Relaxed structures from a DFT study of these cases:
- Mg in place of one Mo atom in the top plane of the Mo(100) surface
- Mg in place of one Mo atom 1.4 Å below the Mo(100) surface
- Mg in place of one Mo atom 3.0 Å below the Mo(100) surface
- Mg in place of one Mo atom 4.6 Å below the Mo(100) surface

They can include metastable forms, forms that only their symmetry keeps from distorting, and reference structures, such as a clean host or a free molecule. Many lattices were held, and may come from another functional. Learned potentials proposed many of the starting structures, and made any amorphous part.

A slab (1 Mg and 55 Mo atoms), relaxed in rev-vdW-DF2 with the first 16 atoms held:
56
Lattice="8.9059 0 0 0 8.9059 0 0 0 22.9" pbc="T T F"
Mo 2.227 0 5.5
Mo 6.679 0 5.5
Mo 0 2.227 5.5
Mo 4.453 2.227 5.5
Mo 2.227 4.453 5.5
Mo 6.679 4.453 5.5
Mo 0 6.679 5.5
Mo 4.453 6.679 5.5
Mo 0 0 7.074
Mo 4.453 0 7.074
Mo 2.227 2.227 7.074
Mo 6.679 2.227 7.074
Mo 0 4.453 7.074
Mo 4.453 4.453 7.074
Mo 2.227 6.679 7.074
Mo 6.679 6.679 7.074
Mo 2.228 0.001 8.618
Mo 4.453 2.227 8.628
Mo 8.904 2.227 8.62
Mo 2.228 4.452 8.618
Mo 6.681 4.455 8.622
Mo 0 6.679 8.637
Mo 4.452 6.679 8.641
Mo 6.681 8.904 8.622
Mo 2.229 2.227 10.215
Mo 6.674 2.227 10.212
Mo 0.002 4.456 10.21
Mo 4.453 4.462 10.212
Mo 2.237 6.679 10.218
Mo 6.676 6.68 10.195
Mo 0.002 8.903 10.21
Mo 4.453 8.897 10.212
Mo 2.238 0 11.756
Mo 6.672 -0.001 11.77
Mo 0.011 2.226 11.767
Mo 4.437 2.226 11.764
Mo 2.238 4.453 11.756
Mo 6.672 4.454 11.77
Mo 0.008 6.679 11.787
Mo 4.448 6.679 11.819
Mo 6.668 6.68 13.313
Mo 0.038 0.006 13.363
Mo 4.436 0.025 13.376
Mo 2.221 2.227 13.407
Mo 6.652 2.227 13.37
Mo 0.038 4.447 13.363
Mo 4.436 4.428 13.376
Mo 2.226 6.679 13.393
Mo 2.271 4.486 14.747
Mo 2.27 8.873 14.747
Mo 4.409 2.226 14.76
Mo 8.705 2.226 14.784
Mo 6.894 4.465 14.791
Mo 8.637 6.679 14.824
Mo 6.894 8.894 14.791
Mg 4.518 6.68 15.257

A slab (1 Mg and 55 Mo atoms), relaxed in rev-vdW-DF2 with the first 16 atoms held:
56
Lattice="8.9059 0 0 0 8.9059 0 0 0 22.9" pbc="T T F"
Mo 2.227 0 5.5
Mo 6.679 0 5.5
Mo 0 2.227 5.5
Mo 4.453 2.227 5.5
Mo 2.227 4.453 5.5
Mo 6.679 4.453 5.5
Mo 0 6.679 5.5
Mo 4.453 6.679 5.5
Mo 0 0 7.074
Mo 4.453 0 7.074
Mo 2.227 2.227 7.074
Mo 6.679 2.227 7.074
Mo 0 4.453 7.074
Mo 4.453 4.453 7.074
Mo 2.227 6.679 7.074
Mo 6.679 6.679 7.074
Mo 2.227 0.007 8.622
Mo 6.679 0.002 8.631
Mo 0.007 2.226 8.622
Mo 4.446 2.226 8.622
Mo 2.227 4.446 8.622
Mo 6.679 4.451 8.632
Mo 0.002 6.679 8.632
Mo 4.451 6.679 8.631
Mo 0.002 0.002 10.205
Mo 4.451 0.002 10.205
Mo 6.679 2.226 10.188
Mo 0.002 4.451 10.205
Mo 4.451 4.451 10.205
Mo 2.226 6.679 10.188
Mo 6.679 6.679 10.201
Mo 2.226 2.227 10.261
Mo 4.455 2.226 11.772
Mo 8.904 2.226 11.772
Mo 2.226 4.455 11.772
Mo 6.679 4.491 11.785
Mo 4.491 6.679 11.785
Mo 8.868 6.679 11.785
Mo 2.227 8.904 11.772
Mo 6.679 8.868 11.785
Mo 6.679 2.227 13.219
Mo 2.227 6.679 13.219
Mo 0.035 0.035 13.388
Mo 4.418 0.035 13.389
Mo 0.035 4.418 13.389
Mo 4.418 4.418 13.389
Mo 6.679 6.679 13.417
Mg 2.227 2.226 13.661
Mo 6.679 0.138 14.808
Mo 6.68 4.315 14.808
Mo 0.138 6.678 14.809
Mo 4.316 6.679 14.808
Mo 4.894 2.228 14.916
Mo 8.465 2.224 14.916
Mo 2.226 4.894 14.916
Mo 2.223 8.465 14.915

A slab (1 Mg and 55 Mo atoms), relaxed in rev-vdW-DF2 with the first 16 atoms held:
56
Lattice="8.9059 0 0 0 8.9059 0 0 0 22.9" pbc="T T F"
Mo 2.227 0 5.5
Mo 6.679 0 5.5
Mo 0 2.227 5.5
Mo 4.453 2.227 5.5
Mo 2.227 4.453 5.5
Mo 6.679 4.453 5.5
Mo 0 6.679 5.5
Mo 4.453 6.679 5.5
Mo 0 0 7.074
Mo 4.453 0 7.074
Mo 2.227 2.227 7.074
Mo 6.679 2.227 7.074
Mo 0 4.453 7.074
Mo 4.453 4.453 7.074
Mo 2.227 6.679 7.074
Mo 6.679 6.679 7.074
Mo 2.228 0 8.629
Mo 6.683 0 8.639
Mo 4.451 2.227 8.626
Mo 8.904 2.225 8.623
Mo 2.227 4.453 8.643
Mo 4.451 6.679 8.626
Mo 8.904 6.681 8.623
Mo 6.682 4.453 8.667
Mo 0.01 0 10.214
Mo 4.44 0 10.214
Mo 2.228 2.217 10.216
Mo 6.678 2.187 10.189
Mo 0.043 4.453 10.189
Mo 4.414 4.453 10.189
Mo 2.228 6.689 10.216
Mo 6.678 6.719 10.189
Mo 2.223 0 11.784
Mo 6.689 0 11.774
Mo 4.462 2.234 11.778
Mo 8.888 2.242 11.765
Mo 2.231 4.453 11.787
Mg 6.69 4.453 11.77
Mo 4.461 6.673 11.778
Mo 8.888 6.664 11.765
Mo 0.005 0 13.392
Mo 4.478 0 13.368
Mo 2.202 2.228 13.378
Mo 6.679 2.197 13.405
Mo 0.038 4.453 13.413
Mo 4.452 4.453 13.393
Mo 2.202 6.678 13.378
Mo 6.68 6.709 13.405
Mo 2.453 0 14.824
Mo 6.805 0 14.814
Mo 4.228 2.192 14.821
Mo 8.796 2.208 14.786
Mo 2.451 4.453 14.837
Mo 6.809 4.453 14.751
Mo 4.227 6.715 14.821
Mo 8.796 6.698 14.786

A slab (1 Mg and 55 Mo atoms), relaxed in rev-vdW-DF2 with the first 16 atoms held:
56
Lattice="8.9059 0 0 0 8.9059 0 0 0 22.9" pbc="T T F"
Mo 2.227 0 5.5
Mo 6.679 0 5.5
Mo 0 2.227 5.5
Mo 4.453 2.227 5.5
Mo 2.227 4.453 5.5
Mo 6.679 4.453 5.5
Mo 0 6.679 5.5
Mo 4.453 6.679 5.5
Mo 0 0 7.074
Mo 4.453 0 7.074
Mo 2.227 2.227 7.074
Mo 6.679 2.227 7.074
Mo 0 4.453 7.074
Mo 4.453 4.453 7.074
Mo 2.227 6.679 7.074
Mo 6.679 6.679 7.074
Mo 2.265 0 8.603
Mo 6.645 0 8.604
Mo 4.452 2.236 8.631
Mo 8.903 2.263 8.602
Mo 2.238 4.453 8.632
Mo 6.674 4.453 8.63
Mo 8.903 6.642 8.602
Mo 4.452 6.67 8.631
Mg 0.004 0 10.214
Mo 4.457 0 10.213
Mo 2.207 2.209 10.209
Mo 6.694 2.211 10.211
Mo 4.454 4.453 10.216
Mo 8.904 4.453 10.218
Mo 2.206 6.697 10.209
Mo 6.694 6.695 10.211
Mo 2.282 0 11.804
Mo 6.653 0 11.817
Mo 4.449 2.237 11.775
Mo 8.9 2.277 11.808
Mo 2.243 4.453 11.77
Mo 6.671 4.453 11.78
Mo 8.9 6.629 11.808
Mo 4.449 6.669 11.775
Mo 0.029 0 13.322
Mo 4.466 0 13.367
Mo 2.207 2.231 13.377
Mo 6.646 2.234 13.378
Mo 0.032 4.453 13.382
Mo 4.465 4.453 13.381
Mo 2.207 6.675 13.376
Mo 6.646 6.672 13.378
Mo 2.429 0.002 14.823
Mo 4.243 2.203 14.809
Mo 8.669 2.186 14.828
Mo 2.419 4.454 14.802
Mo 6.906 4.452 14.818
Mo 4.243 6.704 14.809
Mo 8.668 6.717 14.828
Mo 6.962 8.905 14.827
